Relaxed crystal structures

Ga2GeO5 (I41/amd), relaxed in r2SCAN:
{"group": "I4_1/amd", "origin": 2, "cell": {"a": 5.47, "c": 12.389}, "sites": [["Ga", "8c", 0, 0, 0], ["Ge", "4b", 0, 0.25, 0.375], ["O", "4a", 0, 0.75, 0.125], ["O", "16h", 0, 0.0193, 0.6993]]}

Ga2SiO5 (I41/amd), relaxed in r2SCAN:
{"group": "I4_1/amd", "origin": 2, "cell": {"a": 5.33, "c": 12.17}, "sites": [["Ga", "8c", 0, 0, 0], ["Si", "4b", 0, 0.25, 0.375], ["O", "4a", 0, 0.75, 0.125], ["O", "16h", 0, 0.0084, 0.6954]]}

In2SnO5 (I41/amd), relaxed in r2SCAN:
{"group": "I4_1/amd", "origin": 2, "cell": {"a": 6.086, "c": 13.186}, "sites": [["In", "8c", 0, 0, 0], ["Sn", "4b", 0, 0.25, 0.375], ["O", "4a", 0, 0.75, 0.125], ["O", "16h", 0, 0.0245, 0.699]]}

In2SiO5 (I41/amd), relaxed in r2SCAN:
{"group": "I4_1/amd", "origin": 2, "cell": {"a": 5.711, "c": 12.826}, "sites": [["In", "8c", 0, 0, 0], ["Si", "4b", 0, 0.25, 0.375], ["O", "4a", 0, 0.75, 0.125], ["O", "16h", 0, -0.0059, 0.6925]]}

Al2GeO5 (I41/amd), relaxed in r2SCAN:
{"group": "I4_1/amd", "origin": 2, "cell": {"a": 5.281, "c": 12.288}, "sites": [["Al", "8c", 0, 0, 0], ["Ge", "4b", 0, 0.25, 0.375], ["O", "4a", 0, 0.75, 0.125], ["O", "16h", 0, 0.0232, 0.702]]}
